Relaxed crystal structures

AgMnBr4 (P21/c), relaxed in r2SCAN+U+rVV10:
{"group": "P2_1/c", "cell": {"a": 6.652, "b": 3.945, "c": 13.743, "beta": 116.71}, "sites": [["Ag", "2a", 0, 0, 0], ["Mn", "2d", 0.5, 0, 0.5], ["Br", "4e", 0.2136, 0.4977, 0.3778], ["Br", "4e", 0.3023, 0.4343, 0.1288]]}

CsMnBr3 (P63/mmc), relaxed in r2SCAN+U+rVV10:
{"group": "P6_3/mmc", "cell": {"a": 7.565, "c": 6.477}, "sites": [["Cs", "2d", "1/3", "2/3", 0.75], ["Mn", "2a", 0, 0, 0], ["Br", "6h", 0.1639, 0.3278, 0.25]]}

Rb3Mn2Br7 (I4/mmm), relaxed in r2SCAN+U+rVV10:
{"group": "I4/mmm", "cell": {"a": 5.325, "c": 27.345}, "sites": [["Rb", "2b", 0, 0, 0.5], ["Rb", "4e", 0, 0, 0.3197], ["Mn", "4e", 0, 0, 0.0999], ["Br", "2a", 0, 0, 0], ["Br", "8g", 0, 0.5, 0.0949], ["Br", "4e", 0, 0, 0.1961]]}

Mn4AsBr5 (I-4), relaxed in r2SCAN+U+rVV10:
{"group": "I-4", "cell": {"a": 7.232, "c": 9.678}, "sites": [["As", "2a", 0, 0, 0], ["Br", "2c", 0, 0.5, 0.25], ["Mn", "8g", 0.2128, 0.2166, 0.1241], ["Br", "8g", 0.5733, 0.2498, 0.121]]}

MnMoBr4 (P-42c), relaxed in r2SCAN+U+rVV10:
{"group": "P-42c", "cell": {"a": 7.379, "c": 6.787}, "sites": [["Mo", "2e", 0, 0, 0], ["Mn", "2b", 0.5, 0, 0.25], ["Br", "8n", 0.3101, 0.1763, 0.0044]]}

MnMoTeBr3 (Cmc21), relaxed in r2SCAN+U+rVV10:
{"group": "Cmc2_1", "cell": {"a": 9.154, "b": 11.908, "c": 6.666}, "sites": [["Mo", "4a", 0, 0, 0], ["Mn", "4a", 0, 0.4049, 0.3446], ["Te", "4a", 0, 0.187, 0.2483], ["Br", "8b", 0.1887, 0.9038, 0.2528], ["Br", "4a", 0, 0.3944, 0.7254]]}

MnMoTeBr3 (Pm), relaxed in r2SCAN+U+rVV10:
{"group": "Pm", "cell": {"a": 6.768, "b": 3.945, "c": 6.396, "beta": 90.12}, "sites": [["Mo", "1a", 0, 0, 0], ["Mn", "1b", 0.5076, 0.5, 0.0053], ["Te", "1b", 0.8401, 0.5, 0.2544], ["Br", "1a", 0.3237, 0, 0.232], ["Br", "1a", 0.6765, 0, 0.7596], ["Br", "1b", 0.1807, 0.5, 0.7585]]}

KMnBr3 (I4/mcm), relaxed in r2SCAN+U+rVV10:
{"group": "I4/mcm", "cell": {"a": 7.299, "c": 10.898}, "sites": [["K", "4b", 0, 0.5, 0.25], ["Mn", "4c", 0, 0, 0], ["Br", "4a", 0, 0, 0.25], ["Br", "8h", 0.1865, 0.6865, 0]]}

MnNbBr4 (P63mc), relaxed in r2SCAN+U+rVV10:
{"group": "P6_3mc", "cell": {"a": 7.993, "c": 6.196}, "sites": [["Nb", "2a", 0, 0, 0], ["Mn", "2b", "1/3", "2/3", 0.4109], ["Br", "6c", 0.1603, 0.3206, 0.2574], ["Br", "2b", "1/3", "2/3", 0.7957]]}

MnWBr4 (P1), relaxed in r2SCAN+U+rVV10:
{"group": "P1", "cell": {"a": 6.755, "b": 7.261, "c": 7.363, "alpha": 89.59, "beta": 88.83, "gamma": 88.37}, "sites": [["Mn", "1a", 0, 0, 0], ["Mn", "1a", 0.4991, 0.4897, 0.5309], ["W", "1a", 0.1963, 0.9945, 0.5028], ["W", "1a", 0.7951, 0.9824, 0.5053], ["Br", "1a", 0.2228, 0.3052, 0.6808], ["Br", "1a", 0.2335, 0.1737, 0.1947], ["Br", "1a", 0.2527, 0.8166, 0.8091], ["Br", "1a", 0.2716, 0.6857, 0.3298], ["Br", "1a", 0.731, 0.2919, 0.33], ["Br", "1a", 0.7316, 0.1597, 0.8123], ["Br", "1a", 0.7662, 0.6699, 0.6827], ["Br", "1a", 0.7743, 0.8055, 0.1974]]}

MnWBr4 (C2), relaxed in r2SCAN+U+rVV10:
{"group": "C2", "cell": {"a": 10.545, "b": 9.744, "c": 6.902, "beta": 95.8}, "sites": [["W", "4c", 0.0005, 0, 0.3069], ["Mn", "4c", 0.2711, 0.1981, 0.4834], ["Br", "4c", 0.2418, 0.9331, 0.3085], ["Br", "4c", 0.0684, 0.2526, 0.2601], ["Br", "4c", 0.7645, 0.0677, 0.2021], ["Br", "4c", 0.9417, 0.7405, 0.247]]}
